Relaxed surfaces of GaAl3O6 (P21)

Miller indices refer to the conventional cell with roughly a = 4.8 Å, b = 7.1 Å, c = 5.0 Å, beta = 90.2°. A slab's termination, or an adsorbate's site, needn't be the most stable one. Unless it was free, the lattice is the bulk crystal's, which may come from another functional.

A (010) slab (12 Al, 4 Ga and 24 O atoms), relaxed in r2SCAN with the first 16 atoms held:
40
Lattice="4.8474 0 0 -0.0278 4.982 0 0 0 26.7939" pbc="T T F"
Al 0.002 2.325 10.836
Ga 2.38 4.819 10.781
O 1.425 1.232 11.669
O 0.931 3.69 11.659
Al 0.009 0.137 12.379
Al 2.405 2.629 12.382
O 4.123 1.938 12.726
O 3.132 4.401 12.691
O 1.718 2.067 14.075
O 0.606 4.496 14.068
Ga 2.44 0.163 14.33
Al 4.817 2.658 14.385
O 3.888 1.292 15.208
O 3.394 3.75 15.218
Al 2.415 2.353 15.931
Al 4.811 4.845 15.928
O 1.666 1.919 7.017
O 0.656 4.344 6.998
Ga 2.295 0.181 7.303
Al 0.127 2.696 7.452
O 3.916 1.317 7.955
O 3.375 3.777 7.992
Al 2.435 2.355 8.776
Al 4.799 4.883 8.767
O 1.7 0.572 9.163
O 0.692 3.031 9.206
O 4.207 0.504 10.451
O 3.111 2.926 10.464
O 1.691 0.585 16.265
O 0.696 3.051 16.294
O 4.222 0.466 17.554
O 3.087 2.906 17.562
Al -0.012 2.353 18.008
Ga 2.367 4.873 17.979
O 1.411 1.277 18.883
O 0.914 3.728 18.874
Al 4.706 0.165 19.345
Al 2.527 2.665 19.336
O 4.021 1.787 19.69
O 3.191 4.275 19.743

A (101) slab (18 Al, 6 Ga and 36 O atoms), relaxed in r2SCAN:
60
Lattice="6.9706 0 0 0 7.0981 0 0 0 24.63" pbc="T T F"
O 0.727 1.364 7.124
O 6.07 4.179 7.247
O 3.78 1.505 7.417
O 3.312 3.929 7.414
Ga 2.089 2.397 7.54
Al 4.884 2.997 7.494
Al 6.849 4.87 8.594
O 5.742 6.655 8.62
Al 0.223 0.711 8.67
O 1.23 6.033 8.766
Al 4.303 0.666 8.873
O 5.712 2.079 8.886
Al 2.73 4.78 8.854
O 1.305 3.605 8.951
O 1.868 1.247 9.642
O 3.485 6.233 9.621
O 3.561 3.68 10.217
O 6.178 4.615 10.321
Al 1.756 6.646 10.48
Al 1.852 2.813 10.568
Ga 5.346 2.813 10.609
Ga 5.299 6.272 10.582
O 4.434 1.11 10.736
O 6.944 0.077 10.769
O 1.697 4.801 11.362
O 0.255 2.538 11.472
Al 0.031 4.394 12.135
Al 3.415 4.394 12.119
O 2.06 0.163 12.166
O 4.381 6.081 12.233
O 2.788 2.532 12.32
Al 0.169 0.845 12.418
Al 3.754 0.845 12.435
O 5.11 3.712 12.387
O 6.914 6.087 13.081
O 5.472 1.252 13.191
O 0.226 3.626 13.784
O 2.736 4.66 13.817
Ga 1.824 6.362 13.945
Ga 1.871 2.723 13.972
Al 5.317 6.362 13.986
Al 5.414 3.097 14.073
O 0.992 1.066 14.232
O 3.609 0.131 14.336
O 3.685 2.684 14.932
O 5.302 4.796 14.911
O 5.864 0.057 15.603
Al 4.439 1.231 15.7
Al 2.867 4.215 15.68
O 1.458 5.628 15.667
O 5.94 2.484 15.788
O 1.427 3.106 15.933
Al 6.947 4.26 15.883
Al 0.32 1.32 15.959
Ga 5.081 5.947 17.015
O 3.858 0.38 17.139
O 3.39 5.055 17.136
Al 2.286 6.546 17.059
O 1.099 0.63 17.306
O 6.443 4.913 17.429

A (121) slab (30 Al, 10 Ga and 60 O atoms), relaxed in r2SCAN with the first 32 atoms held:
100
Lattice="6.9706 0 0 -0.1899 9.9195 0 0 0 26.2254" pbc="T T F"
O 0.086 4.749 11.176
O 3.507 6.327 11.194
O 3.274 1.16 11.406
O 5.283 2.645 11.399
O 0.601 9.23 11.656
O 2.6 4.112 11.818
O 6.015 7.039 11.928
O 0.765 1.911 12.1
O 3.114 8.604 12.308
O 5.376 0.199 12.377
O 4.985 4.854 12.689
O 1.498 6.355 12.679
Al 3.299 5.593 12.963
Al 6.773 5.589 12.971
Al 0.092 0.491 13.109
Al 3.588 0.499 13.105
Al 1.47 8.241 13.123
Ga 4.98 8.216 13.069
Ga 1.801 3.08 13.249
Al 5.311 3.135 13.273
O 3.667 2.329 13.655
O 0.116 3.907 13.673
O 1.892 0.225 13.878
O 6.664 8.66 13.885
O 4.181 6.81 14.135
O 6.18 1.692 14.297
O 2.625 4.619 14.407
O 4.156 9.411 14.579
O 6.694 6.183 14.787
O 1.796 7.699 14.856
O 1.594 2.434 15.168
O 5.078 3.935 15.158
O 5.909 1.734 6.987
O 0.786 6.519 7.193
O 5.144 5.076 7.331
O 3.163 3.601 7.425
O 4.1 9.367 7.413
O 1.659 1.359 7.716
Ga 5.047 3.145 7.657
Al 6.935 0.769 7.982
Al 6.696 5.478 8.095
Al 3.248 0.582 8.155
Al 1.676 3.198 8.293
Al 3.542 5.224 8.266
Ga 1.528 7.711 8.294
O 6.753 8.885 8.323
Al 4.963 8.196 8.361
O 6.863 3.674 8.624
O 3.449 7.093 8.553
O 1.912 4.995 9.08
O 4.199 1.7 9.202
O 5.942 6.659 9.33
O 2.301 9.39 9.42
O 4.343 4.314 9.687
O 6.726 1.155 9.82
O 1.813 2.604 9.971
O 1.349 7.273 10.202
O 4.855 8.83 10.151
Al 3.131 8.013 10.516
Al 6.652 8.008 10.513
Ga 1.586 0.743 10.643
Al 3.541 2.94 10.619
Al 0.009 2.956 10.574
Al 5.055 0.808 10.65
Al 1.754 5.524 10.809
Ga 5.206 5.521 10.805
Al 6.86 3.146 15.443
Al 3.37 3.211 15.473
Ga 1.545 5.751 15.598
Al 0.017 7.949 15.598
Al 3.478 7.978 15.578
Al 1.97 0.712 15.736
Ga 5.418 0.661 15.733
Al 5.065 5.781 15.685
O 3.74 1.495 16.131
O 0.118 9.782 16.155
O 3.275 6.254 16.294
O 5.261 7.679 16.362
O 0.631 4.379 16.533
O 2.672 9.266 16.828
O 6.244 2.078 16.896
O 0.775 6.994 17.041
O 3.14 3.847 17.15
O 5.214 5.173 17.583
O 1.711 1.635 17.748
Al 0.149 0.588 17.896
Al 3.553 0.963 17.897
Al 1.537 3.533 17.975
Al 3.398 5.59 17.954
O 5.095 9.819 17.959
Ga 5.331 3.258 18.192
Ga 1.796 8.115 18.201
Al 5.146 7.999 18.265
Al 0.02 5.625 18.411
O 3.481 7.363 18.615
O 1.844 5.24 18.722
O -0.046 3.779 18.93
O 0.761 9.358 18.933
O 4.179 2.157 18.989
O 6.226 7 19.155

A (12-1) slab (30 Al, 10 Ga and 60 O atoms), relaxed in r2SCAN with the first 32 atoms held:
100
Lattice="6.9318 0 0 0.191 9.9466 0 0 0 26.3087" pbc="T T F"
O 3.47 7.295 11.164
O 6.861 8.881 11.175
O 5.152 5.19 11.342
O 0.262 3.692 11.396
O 2.68 1.913 11.59
O 0.881 6.603 11.88
O 4.451 9.623 11.942
O 2.672 4.472 12.123
O 0.092 1.21 12.296
O 5.055 2.704 12.416
O 5.438 7.442 12.655
O 1.971 8.856 12.674
Al 0.192 8.138 12.964
Al 3.666 8.129 12.97
Ga 1.814 0.804 13.084
Al 5.259 0.862 13.105
Al 3.37 3.025 13.106
Al 6.827 3.031 13.096
Ga 5.118 5.634 13.229
Al 1.672 5.656 13.287
O 6.84 4.855 13.65
O 3.3 6.441 13.662
O 1.591 2.749 13.829
O 3.632 1.251 13.882
O 6.242 9.419 14.077
O 4.251 4.162 14.366
O 0.889 7.183 14.429
O 6.043 2.032 14.609
O 3.653 8.716 14.782
O 1.494 0.263 14.902
O 1.877 5.002 15.141
O 5.341 6.415 15.16
O 4.51 4.358 7.062
O 6.125 2.027 7.3
O 2.725 9.195 7.279
O 0.214 6.142 7.401
O 5.223 7.583 7.388
O 1.792 3.823 7.601
Al 5.336 5.708 7.791
Al 3.486 3.301 7.939
Al 0.213 3.129 8.128
Al 3.672 8.037 8.149
Ga 5.241 0.761 8.227
Ga 1.809 5.68 8.177
Al 6.852 7.783 8.241
Al 1.781 0.387 8.333
O 3.402 1.501 8.301
O 7.05 9.656 8.496
O 3.666 6.182 8.714
O 1.64 7.567 8.941
O 6.211 4.325 9.125
O 0.976 2.062 9.42
O 4.488 9.139 9.422
O 6.116 6.929 9.743
O 3.603 3.674 9.801
O 1.655 5.123 9.968
O 5.355 1.395 10.132
O 2.114 9.893 10.151
Al 0.138 0.633 10.499
Al 3.609 0.614 10.524
Ga 5.349 3.297 10.604
Al 3.454 5.506 10.553
Al 6.886 5.49 10.616
Al 1.9 3.334 10.67
Ga 1.727 8.041 10.753
Al 5.229 8.106 10.835
Al 0.13 5.737 15.474
Al 3.562 5.689 15.45
Al 3.277 0.546 15.598
Al 6.719 0.559 15.571
Al 1.941 8.335 15.631
Ga 1.509 3.188 15.72
Al 5.002 3.22 15.746
Ga 5.333 8.277 15.706
O 3.271 2.383 16.147
O 6.616 4.007 16.141
O 4.975 0.269 16.348
O 0.265 8.776 16.308
O 2.821 6.969 16.5
O 0.622 1.796 16.871
O 4.213 4.626 16.909
O 2.67 9.534 17.052
O 0.275 6.359 17.158
O 5.22 7.658 17.661
O 1.746 4.064 17.818
O 5.167 2.456 17.949
Al 3.342 3.073 17.909
Al 6.819 3.494 17.92
Ga 1.924 5.983 18.044
Al 7.03 8.131 17.982
Al 1.488 0.699 18.113
Al 5.097 5.789 18.134
Ga 5.05 0.587 18.372
Al 3.445 8.097 18.454
O 7.027 9.9 18.633
O 2.587 1.811 18.819
O 1.631 7.762 18.785
O 6.17 4.719 18.946
O 3.592 6.264 18.94
O 4.197 9.428 19.295
